Relaxed surfaces of SnZr7O16 (P-1)

Miller indices refer to the conventional cell with roughly a = 10.3 Å, b = 7.4 Å, c = 7.4 Å, alpha = 88.8°, beta = 96.7°, gamma = 96.7°. A slab's termination, or an adsorbate's site, needn't be the most stable one. Unless it was free, the lattice is the bulk crystal's, which may come from another functional.

A (10-1) slab (64 O, 4 Sn and 28 Zr atoms), relaxed in r2SCAN with the first 43 atoms held:
96
Lattice="7.451 0 0 0.9921 12.0353 0 0 0 26.9569" pbc="T T F"
O 3.68 7.266 11.071
O 3.048 1.791 11.164
O 7.251 7.749 11.234
Zr 5.125 2.594 11.547
Zr 1.902 8.599 11.571
Zr 1.097 2.424 11.813
O 6.817 3.712 11.786
Zr 5.322 8.434 11.829
O 3.595 9.726 11.782
O 1.85 4.343 11.998
Zr 7.57 5.631 11.971
O 6.064 10.364 12.003
Zr 4.337 11.656 11.956
Zr 3.542 5.461 12.238
Zr 7.757 11.491 12.214
O 1.416 0.306 12.551
O 5.619 6.264 12.62
O 4.987 0.789 12.713
O 1.785 6.798 12.77
O 4.321 3.666 13.13
O 1.06 9.697 13.139
O 0.741 2.423 13.818
O 4.973 8.421 13.829
O 7.561 5.297 14.235
O 4.265 11.303 14.211
O 7.868 11.885 14.308
O 3.584 5.765 14.41
Zr 1.49 0.585 14.697
Zr 5.723 6.595 14.735
O 3.202 1.718 14.902
Sn 1.702 6.5 14.95
O 7.421 7.726 14.929
Zr 4.953 0.449 14.957
Zr 3.938 3.625 15.146
O 5.689 2.357 15.201
O 2.462 8.384 15.174
Sn 8.18 9.61 15.153
Zr 7.401 3.489 15.406
Zr 4.16 9.515 15.368
O 6.299 10.345 15.693
O 2.014 4.225 15.795
O 5.618 4.807 15.892
O 2.321 10.813 15.868
O 3.714 0.237 7.504
O 7.94 6.252 7.51
O 3.067 3.319 7.946
O 6.71 3.545 7.976
O 7.361 9.366 7.999
O 3.342 9.644 8.114
Zr 1.229 4.64 8.374
Zr 5.453 10.699 8.4
O 3.03 5.767 8.467
O 7.222 11.838 8.472
O 1.189 0.399 8.559
Zr 4.713 4.389 8.642
O 5.427 6.368 8.609
Sn 1.491 10.49 8.635
Zr 2.979 1.463 8.921
Sn 6.946 1.659 8.903
Zr 7.212 7.444 8.946
Zr 3.698 7.651 8.957
O 5.014 2.279 9.431
O 1.769 8.135 9.536
O 1.143 2.733 9.599
O 5.376 8.752 9.57
O 0.479 5.599 9.972
O 4.715 11.661 9.968
O 4.403 4.459 10.621
O 1.198 10.446 10.634
O 6.872 1.253 11.015
O 0.644 1.599 16.319
O 4.849 7.632 16.306
O 1.413 6.439 16.941
O 4.565 0.432 16.963
O 3.916 3.329 17.333
O 8.11 9.336 17.283
O 4.283 9.859 17.441
O 7.505 3.802 17.506
Zr 5.553 4.399 18.035
Zr 2.109 4.626 18.002
Zr 2.318 10.427 18.012
Zr 6.312 10.669 18.012
Zr 0.359 1.685 18.294
Zr 4.574 7.707 18.281
O 2.036 0.289 18.43
O 3.875 5.693 18.416
O 6.264 6.328 18.381
O 8.083 11.706 18.385
Zr 8.048 7.424 18.503
Zr 3.829 1.415 18.556
O 5.808 2.486 18.936
O 2.583 8.535 18.905
O 2.002 2.741 18.99
O 6.202 8.778 18.971
O 1.304 5.83 19.401
O 5.536 11.834 19.435

A (101) slab (64 O, 4 Sn and 28 Zr atoms), relaxed in r2SCAN:
96
Lattice="7.451 0 0 1.4398 13.2771 0 0 0 25.9379" pbc="T T F"
O 3.394 11.13 7.509
O 6.434 4.594 7.583
O 0.832 2.192 7.841
O 5.154 8.697 7.814
O 3.714 5.79 7.902
O 8.259 12.533 7.901
O 1.62 8.6 8.107
O 4.559 2.084 8.166
Zr 4.758 4.157 8.543
Zr 1.688 10.714 8.486
Zr 6.604 1.053 8.606
Zr 3.524 7.629 8.582
Sn 0.579 4.147 8.728
O 7.032 10.138 8.744
Zr 4.976 10.748 8.654
Zr 6.973 8.043 8.792
Zr 2.58 1.415 8.873
O 2.51 3.572 9.243
O 4.891 12.805 9.214
O 7.952 6.151 9.262
O 6.55 3.133 9.725
O 3.48 9.797 9.679
O 0.868 0.627 9.82
O 5.299 7.225 9.81
O 5.815 0.41 10.417
O 2.8 7.083 10.454
O 4.602 4.597 10.603
O 1.477 11.185 10.555
O 7.584 8.343 10.744
O 3.217 1.621 10.815
O 5.546 10.903 10.918
O 0.993 4.398 11.166
Zr 1.103 6.461 11.348
Zr 5.553 13.049 11.299
Zr 2.918 3.577 11.499
Zr 4.555 6.649 11.62
Sn 7.384 10.203 11.56
Zr 1.543 13.27 11.598
Zr 6.382 3.726 11.724
Zr 3.378 10.317 11.682
O 3.495 12.411 11.957
O 6.467 5.873 12.103
O 7.271 1.906 12.201
O 4.286 8.559 12.234
O 2.925 5.561 12.531
O 7.327 12.131 12.491
O 1.681 9.73 12.64
O 4.678 3.123 12.678
O 2.229 2.767 13.26
O 6.666 9.437 13.298
O 3.982 0.329 13.406
O 1.02 7.036 13.447
O 7.087 3.984 13.737
O 4.061 10.608 13.704
O 0.44 0.017 13.835
O 4.852 6.756 13.981
Zr 0.525 2.164 14.214
Zr 6.803 5.897 14.339
Zr 4.969 8.85 14.256
Zr 3.792 12.518 14.318
Zr 3.989 2.313 14.439
Sn 8.414 8.964 14.378
Zr 2.793 6.119 14.639
Zr 7.243 12.706 14.59
O 5.913 1.492 14.772
O 2.801 8.264 15.02
O 3.69 4.269 15.122
O 8.214 10.825 15.194
O 2.305 1.293 15.335
O 6.869 7.983 15.383
O 1.092 5.48 15.521
O 5.547 12.084 15.484
O 6.039 5.263 16.118
O 3.048 11.942 16.128
O 0.357 2.757 16.213
O 4.867 9.37 16.259
O 4.396 2.318 16.695
O 3.456 6.362 16.724
O 7.846 13.016 16.676
Zr 4.327 4.476 17.065
Zr 1.374 11.124 17.145
Sn 6.328 1.743 17.21
O 1.314 9.029 17.194
Zr 7.754 4.837 17.332
Zr 3.371 8.419 17.284
Zr 2.149 1.733 17.395
Zr 4.822 11.538 17.356
Zr 6.659 8.453 17.452
O 2.348 3.806 17.772
O 6.726 10.568 17.831
O 3.192 0.1 18.036
O 7.539 6.635 18.037
O 6.075 3.698 18.097
O 3.193 10.47 18.124
O 0.472 1.296 18.355
O 4.953 8.037 18.428

A (1-10) slab (64 O, 4 Sn and 28 Zr atoms), relaxed in r2SCAN with the first 43 atoms held:
96
Lattice="7.4708 0 0 -0.865 11.9553 0 0 0 26.9878" pbc="T T F"
O 6.724 8.62 11.047
O 3.331 2.642 11.072
O 6.949 2.135 11.155
O 2.797 8.128 11.224
Zr 1.57 1.311 11.578
Zr 4.89 7.289 11.582
O 3.255 0.188 11.792
Zr 5 1.479 11.816
O 6.578 6.181 11.794
Zr 0.868 7.45 11.832
Zr -0.198 4.256 11.998
O 1.563 5.526 12.037
Zr 3.141 10.228 12.014
O 4.886 11.518 12.039
Zr 3.251 4.418 12.248
Zr 6.571 10.396 12.252
O 5.344 3.578 12.607
O 1.192 9.571 12.675
O 1.416 3.086 12.783
O 4.809 9.065 12.758
O 0.726 0.252 13.144
O 4.031 6.221 13.141
O 4.621 1.473 13.844
O 0.481 7.443 13.844
O 3.14 10.603 14.208
O -0.302 4.633 14.283
O 3.318 4.092 14.375
O 6.674 10.064 14.409
Zr 5.396 3.268 14.769
Sn 1.204 9.214 14.764
O 7.111 2.154 14.944
Zr 1.374 3.424 15.016
O 2.944 8.161 14.963
Zr 4.704 9.402 15.023
Zr 0.384 0.229 15.158
O 2.118 1.499 15.23
Zr 3.66 6.206 15.151
O 5.42 7.447 15.211
Zr 3.833 0.385 15.405
Sn -0.31 6.394 15.41
O 1.69 5.545 15.765
O 5.046 11.517 15.799
O 1.195 10.975 15.891
O 0.39 3.716 7.447
O 3.511 9.64 7.53
O 3.116 0.332 7.999
O 2.833 6.57 7.958
O 6.919 0.71 8.069
O 6.539 6.354 8.053
Sn 1.032 5.331 8.442
O 6.074 10.159 8.404
Zr 4.244 11.266 8.43
O 5.187 3.462 8.582
O 2.817 4.188 8.634
Zr 4.489 5.5 8.696
O 0.986 9.52 8.663
Zr 0.267 11.526 8.671
Zr 3.437 2.22 8.932
Sn 7.031 2.595 8.908
Zr 6.754 8.251 8.928
Zr 2.771 8.477 8.938
O 1.467 1.657 9.47
O 4.792 7.619 9.468
O 0.964 7.114 9.625
O 4.922 1.066 9.713
O 0.161 4.309 10.003
O 3.57 10.232 10.006
O -0.009 11.399 10.646
O 4.188 5.433 10.668
O 5.236 4.997 15.985
O 4.542 2.239 16.36
O 0.357 8.223 16.353
O 1.017 3.381 17.017
O 4.347 9.356 17.022
O 0.336 0.519 17.34
O 3.57 6.512 17.372
O 3.922 0.046 17.518
O -0.274 6.02 17.46
Zr 5.231 5.424 18.05
Zr 1.763 5.186 18.069
Zr 5.093 11.16 18.066
Zr 1.103 11.406 18.056
Zr 4.242 2.141 18.339
Zr 0.049 8.122 18.343
O 3.526 4.134 18.431
O 5.928 3.521 18.498
O 1.773 9.492 18.467
O -0.611 10.129 18.453
Zr 0.25 2.411 18.601
Zr 3.544 8.396 18.594
O 5.882 1.073 19.034
O 2.226 1.33 18.985
O 5.536 7.311 18.968
O 1.642 7.044 19.059
O 0.967 4.024 19.482
O 4.285 9.997 19.478

A (110) slab (64 O, 4 Sn and 28 Zr atoms), relaxed in r2SCAN:
96
Lattice="7.4708 0 0 -1.3116 13.3491 0 0 0 25.8281" pbc="T T F"
O 5.794 2.124 7.595
O 1.332 8.814 7.655
O 6.109 7.459 7.846
O 3.305 11.186 7.823
O 3.106 0.796 7.9
O 0.137 4.482 7.853
O 3.989 4.625 8.107
O -0.396 11.239 8.146
Zr 4.077 2.507 8.523
Sn -0.445 9.167 8.453
Zr 5.958 5.624 8.566
Zr 1.631 12.29 8.59
Zr -0.111 2.52 8.763
Zr 1.968 5.268 8.837
Zr 2.958 9.206 8.761
Zr 5.05 11.953 8.847
O 7.317 0.442 9.184
O 1.97 3.167 9.163
O 2.909 7.125 9.197
O 5.088 9.796 9.15
O 5.835 3.495 9.744
O 0.257 6.077 9.746
O 1.674 10.35 9.76
O 3.359 12.752 9.785
O 5.257 6.254 10.392
O 0.848 12.943 10.398
O 3.894 2.011 10.541
O -0.359 8.768 10.501
O 2.567 5.08 10.794
O 5.65 11.746 10.809
O 0.341 2.32 10.982
O 3.476 8.963 10.982
Zr 0.464 0.205 11.298
Zr 3.555 6.879 11.28
Zr 2.317 3.112 11.415
Zr 5.428 9.779 11.42
Zr -0.438 6.695 11.549
Zr 3.91 0.034 11.586
Sn 5.822 2.97 11.72
Zr 1.403 9.65 11.676
O 5.853 0.876 11.989
O 1.481 7.492 12.003
O 6.729 4.758 12.153
O 2.3 11.45 12.188
O 5.42 7.814 12.438
O 2.24 1.116 12.462
O 4.084 3.564 12.572
O -0.303 10.246 12.607
O 4.732 10.538 13.221
O 1.657 3.872 13.256
O 3.501 6.319 13.367
O -0.99 12.971 13.39
O 2.129 9.335 13.64
O 6.483 2.677 13.676
O -0.112 6.56 13.839
O 2.948 13.292 13.825
Sn -0.082 4.466 14.109
Zr 1.83 7.401 14.242
Zr 3.026 11.135 14.152
Zr 6.179 0.741 14.279
Zr 3.423 4.323 14.413
Zr -0.999 11.006 14.408
Zr 2.185 0.556 14.548
Zr 5.276 7.231 14.53
O 5.4 5.115 14.846
O 0.953 11.822 14.846
O 3.174 2.356 15.034
O 6.25 9.039 15.02
O 1.847 5.424 15.287
O 4.788 12.017 15.327
O 0.483 1.181 15.437
O 3.581 7.841 15.431
O 1.07 8.032 16.043
O 5.484 1.358 16.082
O -0.094 3.94 16.084
O 2.755 10.434 16.068
O 2.832 0.31 16.632
O 5.895 6.994 16.644
O 3.77 4.268 16.666
O -0.659 10.988 16.678
Zr 3.773 2.168 16.992
Zr -0.621 8.831 16.981
Zr 5.852 4.915 17.065
Zr 1.471 11.579 17.067
Zr 2.798 8.494 17.238
Zr 7.254 1.811 17.262
Zr 1.664 4.929 17.305
Sn 4.874 11.617 17.375
O 1.752 2.811 17.721
O 4.825 9.546 17.683
O 2.635 6.639 17.929
O 5.604 2.953 17.975
O 1.124 9.599 18.005
O 5.791 13.326 17.982
O -0.053 5.311 18.233
O 3.097 11.971 18.173
